Relaxed point defects in Ga2MoO6 (P42/mnm)

Each is one defect in a periodic cell, named by the atoms that it adds and removes. Nearby atoms may have rearranged, and its site needn't be the most stable one. Unless it was free, the lattice is the bulk crystal's, which may come from another functional.

One O vacancy (Ga20Mo10O59, charge +2), loosely relaxed in r2SCAN:
89
Lattice="4.58 0 -8.8531 9.1599 4.58 0 4.58 -9.1599 0" pbc="T T T"
O 12.359 -5.984 -8.847
Mo 13.793 -4.525 -8.849
O 10.453 1.328 -8.843
O 15.075 1.366 -8.847
O 12.27 3.119 -8.836
Mo 13.514 4.346 -8.847
O 8.357 -8.218 -7.502
O 10.088 -5.554 -7.474
O 5.508 -0.823 -7.493
O 8.153 0.884 -7.47
O 14.638 -5.492 -7.426
O 8.301 -3.718 -7.436
O 12.861 -3.69 -7.438
Ga 6.855 -2.339 -7.396
Ga 11.435 -2.304 -7.407
Ga 16.075 -2.23 -7.418
O 10.008 -0.893 -7.423
O 14.618 -0.893 -7.447
O 12.796 0.894 -7.431
Ga 11.625 -6.702 -7.271
Ga 11.296 2.146 -7.341
O 7.797 -5.963 -5.865
Ga 9.185 -4.607 -5.885
O 5.97 -3.185 -5.865
O 10.581 -3.211 -5.854
O 15.175 -3.172 -5.918
O 7.731 -1.4 -5.88
O 12.346 -1.378 -5.858
Ga 4.655 0.048 -5.88
Ga 9.091 -0.007 -5.864
Ga 13.745 0.032 -5.887
O 6.022 1.454 -5.863
O 12.336 3.173 -5.866
O 12.435 -5.933 -5.77
Ga 13.783 -4.555 -5.847
O 10.474 1.372 -5.785
O 8.219 -8.259 -4.464
Mo 6.85 -6.884 -4.472
O 5.5 -5.524 -4.454
Mo 11.457 -2.261 -4.453
O 10.134 -5.478 -4.435
O 8.271 -3.613 -4.448
O 12.866 -3.611 -4.405
Mo 6.894 -2.286 -4.413
O 10.062 -0.953 -4.428
O 5.497 -0.924 -4.436
O 8.196 0.906 -4.401
O 12.818 0.936 -4.428
Mo 6.881 2.305 -4.37
Mo 11.498 2.322 -4.434
O 10.142 3.712 -4.388
O 7.854 -5.906 -3.111
O 6.042 -7.707 -2.991
O 12.354 -5.976 -2.972
Ga 4.601 -4.61 -2.988
Ga 9.219 -4.529 -2.995
Ga 13.771 -4.537 -2.966
O 5.977 -3.213 -3.018
O 10.606 -3.186 -2.973
O 3.173 -1.427 -2.964
O 7.756 -1.39 -2.998
O 12.345 -1.373 -3.011
Ga 4.523 -0.016 -2.994
Ga 9.176 0.023 -2.973
O 5.9 1.384 -3.021
O 10.534 1.404 -2.987
Ga 7.083 -6.677 -1.586
Ga 2.251 -2.35 -1.458
Ga 6.849 -2.299 -1.457
Ga 11.471 -2.261 -1.475
Ga 6.737 2.161 -1.472
O 5.516 -5.554 -1.407
O 10.056 -5.498 -1.408
O 3.715 -3.723 -1.432
O 8.273 -3.694 -1.409
O 12.931 -3.651 -1.359
O 5.427 -0.891 -1.435
O 10.026 -0.9 -1.412
O 3.583 0.889 -1.402
O 8.217 0.895 -1.413
O 10.082 3.761 -1.353
O 3.197 -5.93 -0.025
Mo 4.584 -4.583 -0.013
O 5.947 -3.226 -0.008
O 10.567 -3.224 -0.001
O 3.202 -1.44 -0.009
O 7.753 -1.374 -0.001
Mo 4.511 -0.082 0.001
Mo 9.124 -0.024 -0.002

One Ga vacancy (Ga19Mo10O60, charge -3), loosely relaxed in r2SCAN:
89
Lattice="4.58 0 -8.8531 9.1599 4.58 0 4.58 -9.1599 0" pbc="T T T"
O 7.773 -5.907 -8.852
O 10.544 -7.764 -8.825
O 15.09 -3.194 -8.845
O 12.362 3.193 -8.814
Mo 4.589 0.014 -8.647
O 8.2 -8.189 -7.527
O 5.554 -0.955 -7.526
O 10.064 -0.897 -7.454
O 8.277 0.895 -7.464
Ga 11.498 -6.798 -7.417
O 14.627 -5.481 -7.442
O 10.051 -5.444 -7.438
O 8.276 -3.676 -7.422
O 12.836 -3.684 -7.44
Ga 6.904 -2.319 -7.412
Ga 11.445 -2.297 -7.406
Ga 16.001 -2.248 -7.388
O 14.623 -0.896 -7.419
O 12.852 0.865 -7.428
Ga 11.404 2.214 -7.43
O 7.75 -5.965 -5.853
O 12.367 -5.958 -5.88
Ga 9.143 -4.576 -5.866
Ga 13.71 -4.607 -5.85
O 5.985 -3.181 -5.858
O 10.564 -3.197 -5.856
O 15.103 -3.202 -5.862
O 7.797 -1.388 -5.878
O 12.337 -1.403 -5.863
Ga 9.183 0.02 -5.884
Ga 13.753 -0.015 -5.865
O 10.525 1.38 -5.892
O 6.04 1.464 -5.875
O 12.279 3.116 -5.867
Mo 6.833 -2.217 -4.452
Mo 6.766 2.185 -4.456
Mo 11.529 2.393 -4.467
Mo 6.902 -6.954 -4.431
O 5.487 -5.506 -4.434
O 10.05 -5.533 -4.42
O 12.813 -3.652 -4.407
O 8.249 -3.646 -4.434
Mo 11.462 -2.304 -4.412
O 10.096 -0.934 -4.445
O 8.2 0.887 -4.429
O 12.833 0.945 -4.427
O 10.105 3.683 -4.399
O 8.179 -8.188 -4.31
O 5.58 -0.967 -4.307
O 5.921 -7.733 -2.996
O 12.337 -5.986 -3.031
O 7.728 -5.947 -2.973
Ga 4.616 -4.575 -3.007
Ga 9.102 -4.574 -2.995
O 6.013 -3.216 -2.991
O 10.545 -3.193 -3.015
O 3.201 -1.39 -2.977
O 7.835 -1.405 -2.991
O 12.345 -1.376 -3.006
Ga 4.584 -0.003 -3.009
Ga 9.203 0.009 -3.001
O 5.96 1.391 -2.952
O 10.544 1.376 -3.015
Ga 13.702 -4.615 -2.891
Ga 6.841 -6.889 -1.462
Ga 2.192 -2.27 -1.481
Ga 6.884 -2.291 -1.482
Ga 6.924 2.366 -1.467
O 5.46 -5.48 -1.412
O 10.057 -5.446 -1.434
O 3.679 -3.665 -1.425
O 8.268 -3.672 -1.414
O 12.838 -3.698 -1.423
Ga 11.508 -2.345 -1.442
O 5.486 -0.903 -1.44
O 10.079 -0.933 -1.4
O 3.665 0.877 -1.435
O 8.274 0.892 -1.414
O 10.039 3.703 -1.418
O 5.942 1.362 -0.061
O 7.804 -5.938 -0.039
Mo 4.57 -4.567 -0.029
Mo 9.182 -4.572 -0.001
O 5.948 -3.204 -0.017
O 3.234 -1.393 -0.03
O 7.79 -1.373 -0.009
Mo 4.564 -0.015 -0.027
Mo 9.156 -0.01 -0.029
O 10.541 1.331 -0.004

One Mo vacancy (Ga20Mo9O60, charge -6), loosely relaxed in r2SCAN:
89
Lattice="4.58 0 -8.8531 9.1599 4.58 0 4.58 -9.1599 0" pbc="T T T"
O 12.316 3.116 -8.851
O 7.771 -5.856 -8.844
O 12.413 -5.886 -8.832
Mo 9.144 -4.575 -8.846
Mo 13.776 -4.592 -8.835
O 15.065 -3.189 -8.83
Ga 11.508 2.316 -7.455
Ga 11.379 -6.924 -7.445
O 10.008 -5.408 -7.415
O 14.612 -5.44 -7.397
O 12.83 -3.67 -7.393
O 8.219 -3.611 -7.401
Ga 11.441 -2.299 -7.4
Ga 16.066 -2.313 -7.385
Ga 6.838 -2.24 -7.441
O 14.679 -0.954 -7.386
O 10.07 -0.916 -7.441
O 12.903 0.818 -7.437
O 8.281 0.87 -7.421
O 8.17 -8.121 -7.263
O 5.599 -0.996 -7.277
Ga 4.571 -0.007 -6.195
O 10.585 1.411 -5.954
O 12.32 -5.976 -5.894
O 10.547 -3.191 -5.873
O 12.336 -1.428 -5.88
Ga 13.751 -0.102 -5.854
Ga 9.255 0.022 -5.9
O 12.331 3.165 -5.877
Ga 13.675 -4.583 -5.841
Ga 9.127 -4.505 -5.848
O 5.988 -3.251 -5.778
O 15.064 -3.188 -5.754
O 7.844 -1.391 -5.77
O 5.981 1.408 -5.817
O 7.749 -5.893 -5.733
Mo 6.843 -2.253 -4.483
O 5.53 -0.912 -4.457
O 10.094 -0.929 -4.469
O 12.832 0.927 -4.49
O 8.244 -8.22 -4.415
Mo 6.876 -6.927 -4.422
O 5.487 -5.507 -4.366
O 10.065 -5.506 -4.411
O 8.225 -3.651 -4.388
O 12.79 -3.668 -4.398
Mo 11.476 -2.327 -4.373
O 8.254 0.927 -4.446
Mo 6.87 2.29 -4.428
Mo 11.444 2.347 -4.434
O 10.075 3.64 -4.441
O 10.476 -3.188 -3.086
O 3.255 -1.391 -3.102
O 12.331 -1.329 -3.078
O 10.57 1.313 -3.123
O 5.989 -7.744 -2.979
O 12.339 -5.988 -3.04
Ga 9.065 -4.601 -2.957
Ga 4.569 -4.478 -3.001
O 5.983 -3.152 -2.975
O 7.772 -1.389 -2.983
Ga 9.192 -0.076 -3.008
Ga 4.645 0.004 -3.015
O 6 1.396 -2.962
O 7.734 -5.991 -2.902
Ga 13.749 -4.572 -2.662
O 12.719 -3.584 -1.579
O 10.148 3.542 -1.593
O 3.64 -3.625 -1.469
Ga 2.253 -2.266 -1.472
Ga 6.878 -2.28 -1.457
O 10.101 -0.968 -1.454
O 5.488 -0.91 -1.463
O 3.707 0.86 -1.459
Ga 6.812 -6.895 -1.4
O 5.417 -5.398 -1.419
O 10.038 -5.45 -1.435
O 8.249 -3.664 -1.415
Ga 11.481 -2.339 -1.414
O 8.312 0.829 -1.441
Ga 6.941 2.345 -1.411
O 6.003 -7.696 -0.005
O 5.928 -3.197 -0.002
O 3.254 -1.39 -0.026
O 7.81 -1.383 -0.001
Mo 4.545 0.014 -0.021
Mo 9.174 -0.006 -0.01
O 5.907 1.308 -0.023
O 10.548 1.277 -0.012

One Mo vacancy (Ga20Mo9O60, charge -5, atomic moments summing to 0.8 μB), loosely relaxed in r2SCAN:
89
Lattice="4.58 0 -8.8531 9.1599 4.58 0 4.58 -9.1599 0" pbc="T T T"
O 12.34 3.148 -8.851
O 7.772 -5.865 -8.846
O 12.4 -5.903 -8.836
Mo 9.142 -4.574 -8.847
Mo 13.762 -4.587 -8.837
O 15.067 -3.196 -8.834
Ga 11.388 -6.92 -7.439
O 14.619 -5.451 -7.406
O 10.016 -5.421 -7.421
O 12.834 -3.679 -7.4
O 8.226 -3.617 -7.411
Ga 11.442 -2.299 -7.4
Ga 16.063 -2.316 -7.39
Ga 6.84 -2.241 -7.437
O 10.068 -0.906 -7.443
O 14.672 -0.948 -7.397
O 12.895 0.832 -7.439
O 8.276 0.88 -7.427
Ga 11.501 2.314 -7.447
O 8.183 -8.136 -7.289
O 5.581 -0.988 -7.3
Ga 4.57 -0.007 -6.167
O 12.325 -5.975 -5.886
Ga 9.134 -4.51 -5.852
O 10.551 -3.19 -5.874
O 12.336 -1.428 -5.881
Ga 13.744 -0.093 -5.857
Ga 9.242 0.027 -5.892
O 10.581 1.41 -5.94
O 12.329 3.167 -5.874
Ga 13.687 -4.591 -5.841
O 5.984 -3.243 -5.787
O 15.072 -3.191 -5.769
O 7.834 -1.385 -5.779
O 5.983 1.406 -5.823
O 7.752 -5.9 -5.75
Mo 6.844 -2.255 -4.481
O 5.523 -0.913 -4.458
O 10.094 -0.929 -4.462
O 12.83 0.927 -4.479
O 8.242 -8.222 -4.427
Mo 6.876 -6.919 -4.429
O 5.489 -5.507 -4.377
O 10.068 -5.507 -4.416
O 12.796 -3.667 -4.398
O 8.226 -3.65 -4.394
Mo 11.476 -2.324 -4.375
O 8.252 0.928 -4.44
Mo 6.87 2.29 -4.428
Mo 11.443 2.34 -4.427
O 10.077 3.642 -4.43
O 10.485 -3.194 -3.078
O 3.247 -1.388 -3.087
O 12.336 -1.336 -3.069
O 10.568 1.32 -3.106
O 5.991 -7.746 -2.982
O 12.337 -5.985 -3.033
Ga 9.078 -4.606 -2.965
Ga 4.575 -4.487 -2.998
O 5.983 -3.152 -2.975
O 7.768 -1.39 -2.982
Ga 9.186 -0.07 -3.004
Ga 4.632 0.012 -3.016
O 5.994 1.396 -2.97
O 7.739 -5.989 -2.917
Ga 13.749 -4.572 -2.689
O 12.739 -3.591 -1.555
O 10.136 3.557 -1.566
O 3.647 -3.631 -1.459
Ga 2.255 -2.263 -1.466
Ga 6.877 -2.281 -1.456
O 5.485 -0.901 -1.456
Ga 6.818 -6.894 -1.41
O 10.043 -5.46 -1.429
O 5.424 -5.412 -1.417
O 8.252 -3.674 -1.413
Ga 11.479 -2.338 -1.419
O 10.094 -0.963 -1.445
O 8.303 0.842 -1.436
O 3.7 0.871 -1.45
Ga 6.931 2.341 -1.416
O 5.979 -7.728 -0.005
O 5.931 -3.198 -0.002
O 3.252 -1.383 -0.022
O 7.808 -1.382 -0.001
Mo 4.557 0.007 -0.019
Mo 9.176 -0.005 -0.009
O 5.919 1.323 -0.02
O 10.547 1.286 -0.01

One interstitial O atom (Ga20Mo10O61, charge -2), loosely relaxed in r2SCAN:
91
Lattice="4.58 0 -8.8531 9.1599 4.58 0 4.58 -9.1599 0" pbc="T T T"
O 7.723 -5.845 -8.851
Mo 9.144 -4.535 -8.852
Mo 13.744 -0.025 -8.851
O 12.382 3.217 -8.851
O 10.525 -3.197 -8.85
O 15.118 -3.183 -8.849
O 6.885 0.971 -8.848
O 10.021 -0.86 -7.458
Ga 11.518 -6.86 -7.397
O 10.102 -5.473 -7.447
O 14.641 -5.445 -7.428
O 8.296 -3.679 -7.405
O 12.847 -3.636 -7.439
Ga 6.847 -2.294 -7.4
Ga 16.099 -2.322 -7.391
Ga 11.374 -2.203 -7.407
O 5.499 -0.877 -7.405
O 14.655 -0.915 -7.419
O 12.868 0.89 -7.442
Ga 11.436 2.307 -7.44
O 8.092 -8.425 -7.262
O 8.463 0.989 -7.214
Ga 9.236 -4.616 -5.874
Ga 13.776 -4.608 -5.892
O 5.991 -3.2 -5.85
O 10.565 -3.172 -5.86
O 12.335 -1.377 -5.864
Ga 9.312 -0.054 -5.871
Ga 4.59 0.011 -5.89
Ga 13.759 -0.012 -5.87
O 6.002 1.404 -5.887
O 7.809 -5.977 -5.837
O 12.379 -5.95 -5.843
O 15.115 -3.169 -5.805
O 7.799 -1.42 -5.849
O 10.646 1.384 -5.829
O 12.399 3.122 -5.826
O 12.838 -3.663 -4.46
O 5.544 -0.924 -4.466
O 8.279 0.88 -4.454
O 8.261 -8.248 -4.404
Mo 6.902 -6.905 -4.426
O 5.532 -5.508 -4.434
O 10.119 -5.523 -4.422
O 8.269 -3.668 -4.433
Mo 6.94 -2.298 -4.437
Mo 11.495 -2.315 -4.413
O 10.125 -0.928 -4.392
O 12.856 0.901 -4.396
Mo 6.931 2.236 -4.433
Mo 11.514 2.3 -4.429
O 10.129 3.67 -4.425
O 10.53 -3.179 -3.065
O 5.986 -7.743 -2.978
O 7.769 -5.943 -3.013
Ga 4.651 -4.597 -2.978
Ga 9.188 -4.619 -2.98
Ga 13.742 -4.592 -2.98
O 5.999 -3.174 -3.009
O 3.214 -1.409 -2.993
O 7.778 -1.381 -3.006
O 12.4 -1.417 -3.006
Ga 4.705 -0.071 -2.983
Ga 9.198 0.007 -2.964
O 6.063 1.38 -3.023
O 10.562 1.386 -2.991
O 7.831 3.109 -3.048
O 12.64 -3.879 -1.61
O 3.874 0.987 -1.646
Ga 6.924 -6.864 -1.454
Ga 2.268 -2.295 -1.464
Ga 11.519 -2.338 -1.451
O 10.08 3.708 -1.457
O 5.52 -5.458 -1.414
O 10.052 -5.445 -1.435
O 3.715 -3.681 -1.443
O 8.265 -3.637 -1.428
Ga 6.79 -2.213 -1.444
O 5.445 -0.869 -1.406
O 10.077 -0.924 -1.424
O 8.281 0.888 -1.406
Ga 6.87 2.333 -1.426
Mo 4.654 -9.104 -0.009
O 4.864 -7.429 -0.049
O 7.805 -5.881 -0.002
Mo 9.139 -4.49 -0.005
O 3.247 -1.398 -0.004
O 7.804 -1.365 -0.004
Mo 4.309 0.178 0
O 5.885 1.411 -0.011
O 10.558 1.358 -0.002

One interstitial O atom (Ga20Mo10O61, charge -1, atomic moments summing to 0.9 μB), loosely relaxed in r2SCAN:
91
Lattice="4.58 0 -8.8531 9.1599 4.58 0 4.58 -9.1599 0" pbc="T T T"
O 7.772 -5.865 -8.849
O 12.409 -5.932 -8.846
Mo 13.764 -4.556 -8.844
Mo 9.166 -4.509 -8.839
O 10.548 -3.17 -8.831
O 15.112 -3.182 -8.816
O 12.428 -1.369 -8.847
O 7.82 -1.321 -8.847
Mo 13.776 0.013 -8.849
Mo 9.18 0.07 -8.843
O 12.428 3.212 -8.818
O 10.894 -8.004 -8.641
O 8.304 -8.232 -7.412
O 10.078 -5.478 -7.445
O 14.67 -5.473 -7.433
O 12.856 -3.685 -7.424
O 8.288 -3.64 -7.413
Ga 11.477 -2.263 -7.391
Ga 16.067 -2.259 -7.381
Ga 6.862 -2.219 -7.408
O 5.47 -0.899 -7.406
O 10.109 -0.887 -7.438
O 14.672 -0.878 -7.408
O 8.426 0.939 -7.37
O 12.88 0.884 -7.418
Ga 11.512 2.312 -7.401
Ga 11.547 -6.795 -7.343
Ga 9.209 -4.595 -5.867
Ga 13.778 -4.584 -5.875
Ga 4.614 -0.033 -5.905
Ga 9.242 -0.035 -5.869
Ga 13.768 -0.024 -5.86
O 7.8 -5.972 -5.842
O 12.391 -5.962 -5.823
O 5.991 -3.182 -5.835
O 10.574 -3.183 -5.845
O 15.163 -3.19 -5.843
O 7.818 -1.401 -5.837
O 12.375 -1.405 -5.848
O 6.015 1.389 -5.835
O 10.616 1.387 -5.845
O 12.37 3.183 -5.824
O 8.297 -8.235 -4.433
Mo 6.92 -6.891 -4.399
O 5.543 -5.508 -4.408
O 10.111 -5.527 -4.407
O 8.245 -3.689 -4.424
O 12.837 -3.668 -4.426
Mo 6.9 -2.308 -4.435
Mo 11.48 -2.31 -4.405
O 5.546 -0.921 -4.426
O 10.151 -0.901 -4.412
O 8.261 0.876 -4.441
O 12.846 0.906 -4.406
Mo 6.875 2.214 -4.408
Mo 11.469 2.273 -4.415
O 10.115 3.641 -4.43
O 6.007 -7.825 -3.052
O 10.502 -3.161 -3.071
O 7.78 -6 -2.971
Ga 4.624 -4.581 -2.963
Ga 9.168 -4.611 -2.969
Ga 13.725 -4.632 -2.986
O 6.004 -3.162 -2.995
O 3.224 -1.392 -2.997
O 7.809 -1.403 -3
O 12.396 -1.424 -2.974
Ga 4.623 -0.029 -2.972
Ga 9.188 -0.017 -2.971
O 6.012 1.386 -2.971
O 10.57 1.399 -2.992
O 7.849 3.072 -3.04
O 12.398 -4.06 -1.598
O 3.743 0.912 -1.452
Ga 6.831 -6.901 -1.38
O 10.074 -5.466 -1.422
O 5.575 -5.349 -1.402
O 3.707 -3.653 -1.429
O 8.284 -3.683 -1.419
Ga 6.9 -2.264 -1.442
Ga 11.48 -2.308 -1.436
Ga 2.307 -2.243 -1.44
O 5.521 -0.883 -1.399
O 10.089 -0.906 -1.422
O 8.296 0.892 -1.407
Ga 6.942 2.359 -1.424
O 10.071 3.702 -1.433
O 4.714 -7.484 -0.978
Mo 4.597 -9.053 -0.045
O 5.997 1.393 -0.009
O 10.565 1.377 -0.002

One interstitial Ga atom (Ga21Mo10O60, charge +3), loosely relaxed in r2SCAN:
91
Lattice="4.58 0 -8.8531 9.1599 4.58 0 4.58 -9.1599 0" pbc="T T T"
O 12.33 -1.358 -8.845
Mo 13.686 -0.006 -8.843
O 10.594 1.329 -8.842
O 10.619 -7.904 -8.709
O 7.7 -1.246 -8.699
O 12.882 -3.7 -7.455
O 8.282 -8.262 -7.433
Ga 11.519 -6.556 -7.399
O 14.638 -5.513 -7.448
O 10.026 -5.438 -7.409
O 8.293 -3.711 -7.414
Ga 6.795 -2.6 -7.373
Ga 11.469 -2.343 -7.39
Ga 16.006 -2.244 -7.392
O 5.351 -1.018 -7.381
O 10.037 -0.901 -7.42
O 14.603 -0.876 -7.441
O 12.842 0.932 -7.431
O 8.39 1.015 -7.372
Ga 6.864 0.007 -7.332
Ga 11.453 2.294 -7.327
O 7.645 -1.285 -5.958
O 6.08 1.281 -5.958
Ga 9.154 -4.571 -5.88
Ga 13.805 -4.55 -5.876
O 15.165 -3.18 -5.87
O 12.313 -1.38 -5.864
Ga 13.687 -0.015 -5.855
O 7.735 -5.944 -5.845
O 12.354 -5.907 -5.809
O 5.962 -3.258 -5.791
O 10.582 -3.203 -5.84
Ga 4.468 -0.025 -5.848
Ga 9.254 -0.006 -5.829
O 10.609 1.362 -5.811
O 12.294 3.193 -5.819
O 10.059 -5.572 -4.457
O 8.252 -8.195 -4.434
Mo 6.868 -6.813 -4.412
O 5.462 -5.54 -4.407
O 8.265 -3.584 -4.445
O 12.864 -3.616 -4.423
Mo 6.835 -2.293 -4.372
Mo 11.46 -2.321 -4.419
O 5.473 -0.952 -4.421
O 10.053 -0.961 -4.392
O 8.25 0.94 -4.424
O 12.825 0.939 -4.387
Mo 6.901 2.293 -4.408
Mo 11.444 2.263 -4.364
O 10.088 3.642 -4.435
O 6.015 -7.791 -2.964
O 7.759 -5.951 -3.016
O 12.351 -5.948 -3.033
Ga 4.555 -4.601 -2.967
Ga 9.181 -4.593 -2.997
Ga 13.811 -4.579 -3.025
O 5.983 -3.232 -3.001
O 10.592 -3.228 -3.007
O 7.723 -1.372 -2.999
O 12.315 -1.359 -2.988
Ga 4.529 0.035 -3.012
Ga 9.149 0.004 -2.961
O 5.986 1.358 -3.02
O 10.538 1.408 -2.977
O 3.175 -1.358 -2.947
O 8.34 -3.681 -1.454
O 12.842 -3.598 -1.467
Ga 11.383 -2.194 -1.463
Ga 6.865 2.278 -1.498
Ga 6.877 -6.959 -1.413
O 5.459 -5.544 -1.391
O 10.081 -5.512 -1.437
O 3.692 -3.612 -1.379
Ga 6.949 -2.383 -1.439
Ga 2.282 -2.19 -1.39
O 5.485 -0.992 -1.448
O 9.975 -0.91 -1.429
O 3.745 0.878 -1.368
O 8.238 0.924 -1.42
O 10.002 3.712 -1.377
O 7.795 -5.911 -0.074
Mo 13.507 -4.533 -0.094
Mo 4.811 -0.049 -0.085
O 10.523 1.335 -0.055
O 3.184 -5.922 -0.002
Mo 4.577 -4.582 -0.049
Mo 9.221 -4.573 -0.012
O 5.981 -3.245 -0.005
O 10.573 -3.225 -0.011
O 7.728 3.25 -0.005

One interstitial Mo atom (Ga20Mo11O60, charge +6), loosely relaxed in r2SCAN:
91
Lattice="4.58 0 -8.8531 9.1599 4.58 0 4.58 -9.1599 0" pbc="T T T"
O 10.439 -3.193 -8.852
O 10.346 1.382 -8.65
O 12.4 -6.084 -8.648
O 8.213 -8.279 -7.481
O 8.251 -3.729 -7.458
O 5.402 -0.913 -7.472
O 9.948 -0.93 -7.451
O 14.631 -0.94 -7.463
Mo 10.995 -6.935 -7.391
O 10.012 -5.463 -7.388
O 14.702 -5.372 -7.383
O 12.855 -3.707 -7.427
Ga 6.722 -2.398 -7.377
Ga 11.422 -2.315 -7.396
Ga 16.119 -2.182 -7.381
O 8.053 0.743 -7.398
O 12.864 0.755 -7.417
Ga 11.666 2.115 -7.309
Ga 9.13 2.247 -7.321
O 12.357 -6.131 -6.004
O 10.338 1.441 -5.961
Ga 9.092 -4.485 -5.856
O 10.525 -3.177 -5.869
O 15.167 -3.111 -5.872
O 7.696 -1.501 -5.887
O 12.314 -1.442 -5.86
Ga 4.488 -0.108 -5.872
Ga 9.08 -0.143 -5.853
Ga 13.714 -0.071 -5.889
O 5.842 1.387 -5.922
O 7.823 -5.94 -5.824
Ga 13.779 -4.447 -5.847
O 5.904 -3.237 -5.821
O 12.302 3.109 -5.844
O 8.196 -8.266 -4.472
O 10.194 -5.501 -4.498
O 8.113 0.898 -4.464
O 12.678 0.897 -4.466
Mo 6.868 -6.855 -4.448
O 5.505 -5.514 -4.447
O 8.224 -3.651 -4.376
O 12.791 -3.68 -4.416
Mo 6.83 -2.309 -4.422
Mo 11.394 -2.294 -4.429
O 5.48 -0.914 -4.428
O 10.025 -0.948 -4.402
O 10.063 3.687 -4.44
Mo 11.423 2.296 -4.344
Mo 6.964 2.373 -4.245
Ga 4.585 -4.616 -3.051
O 6.028 -7.682 -2.962
O 7.851 -5.975 -3.005
O 12.396 -5.972 -2.964
Ga 9.203 -4.625 -3.009
Ga 13.825 -4.455 -2.984
O 5.886 -3.205 -3.01
O 10.555 -3.214 -2.993
O 3.124 -1.404 -3.014
O 7.708 -1.424 -2.99
O 12.362 -1.385 -3.042
Ga 9.051 -0.025 -2.973
Ga 4.525 0.05 -3.036
O 5.917 1.429 -2.989
O 10.395 1.387 -3.032
Ga 6.995 -6.778 -1.471
O 3.562 -3.636 -1.536
Ga 2.027 -2.336 -1.471
Ga 6.82 -2.344 -1.488
Ga 11.528 -2.238 -1.516
O 5.454 -0.911 -1.477
O 10.046 -0.93 -1.452
O 5.497 -5.431 -1.354
O 8.181 -3.75 -1.418
O 12.809 -3.705 -1.404
O 8.131 0.839 -1.374
O 3.656 0.853 -1.372
O 10.012 3.736 -1.425
O 10.035 -5.491 -1.335
Ga 6.632 2.103 -1.322
Mo 4.425 -4.421 -0.18
Mo 9.21 -4.345 -0.059
Mo 4.478 -0.29 -0.091
O 5.884 -7.741 -0.024
O 3.232 -5.917 -0.029
O 10.528 -3.14 -0.032
O 3.125 -1.481 -0.032
O 7.757 -1.461 -0.026
Mo 9.133 -0.136 -0.046
O 10.445 1.32 -0.009
O 7.72 3.09 -0.008
Mo 8.942 4.417 -0.012

O in place of one Ga atom (Ga19Mo10O61, charge +1), loosely relaxed in r2SCAN:
90
Lattice="4.58 0 -8.8531 9.1599 4.58 0 4.58 -9.1599 0" pbc="T T T"
Mo 9.212 -4.59 -8.851
O 10.599 -7.774 -8.846
O 10.548 -3.214 -8.825
O 7.831 -1.334 -8.775
Mo 9.182 0.033 -8.838
O 15.116 1.354 -8.836
Mo 4.649 0.037 -8.694
O 8.189 -8.144 -7.632
O 12.857 -3.678 -7.459
O 5.53 -0.951 -7.528
O 12.825 0.96 -7.474
Ga 11.436 2.29 -7.516
Ga 11.548 -6.79 -7.424
O 10.055 -5.463 -7.42
O 14.688 -5.45 -7.442
O 8.277 -3.697 -7.388
Ga 6.907 -2.352 -7.377
Ga 11.476 -2.254 -7.396
Ga 15.999 -2.198 -7.419
O 10.108 -0.852 -7.403
O 14.601 -0.855 -7.41
O 8.344 0.919 -7.398
O 12.381 -5.959 -5.887
Ga 9.14 -4.581 -5.863
Ga 13.69 -4.614 -5.883
O 15.1 -3.189 -5.851
O 12.35 -1.373 -5.857
Ga 9.159 -0.028 -5.872
Ga 13.587 0.099 -5.943
O 6.064 1.454 -5.902
O 10.687 1.551 -5.872
O 7.761 -6.023 -5.815
O 5.933 -3.219 -5.838
O 10.571 -3.175 -5.84
O 7.771 -1.424 -5.829
O 12.398 3.39 -5.743
O 3.904 -0.026 -5.594
O 8.159 -8.509 -4.466
Mo 6.637 -6.732 -4.457
Mo 6.82 -2.308 -4.457
Mo 6.748 2.178 -4.473
O 10.084 -5.529 -4.438
O 5.417 -5.443 -4.437
O 8.238 -3.7 -4.409
O 12.828 -3.637 -4.423
Mo 11.445 -2.33 -4.417
O 10.108 -0.885 -4.439
O 8.247 0.897 -4.438
O 12.763 0.993 -4.435
O 10.086 3.654 -4.403
O 5.6 -1.031 -4.233
Mo 11.265 2.222 -4.235
O 7.774 -6.055 -3.059
O 12.347 -5.995 -3.052
O 5.994 -7.76 -3.047
Ga 9.135 -4.617 -2.992
O 5.986 -3.281 -2.969
O 10.559 -3.167 -3.021
O 7.806 -1.5 -2.956
O 3.178 -1.44 -2.972
O 12.363 -1.339 -3.016
Ga 9.056 -0.109 -2.997
O 5.942 1.355 -3.005
Ga 13.668 -4.613 -2.902
Ga 4.472 -4.454 -2.921
Ga 4.64 -0.116 -2.896
O 10.469 1.347 -2.923
Ga 6.909 -6.892 -1.471
O 12.885 -3.666 -1.464
Ga 6.878 -2.344 -1.461
Ga 11.569 -2.309 -1.459
O 3.7 0.843 -1.459
Ga 6.942 2.372 -1.505
O 5.465 -5.474 -1.403
O 10.073 -5.454 -1.448
O 8.269 -3.717 -1.437
O 3.656 -3.608 -1.369
O 5.507 -0.945 -1.36
O 10.081 -0.911 -1.425
O 8.25 0.881 -1.43
O 10.064 3.716 -1.442
Ga 2.283 -2.18 -1.329
Mo 9.184 -0.029 -0.063
O 5.94 1.391 -0.083
O 3.198 -5.88 -0.008
O 7.841 -5.946 -0.048
Mo 9.204 -4.536 -0.016
O 10.517 -3.164 -0.026
O 7.824 -1.372 -0.008
O 7.807 3.244 -0.017
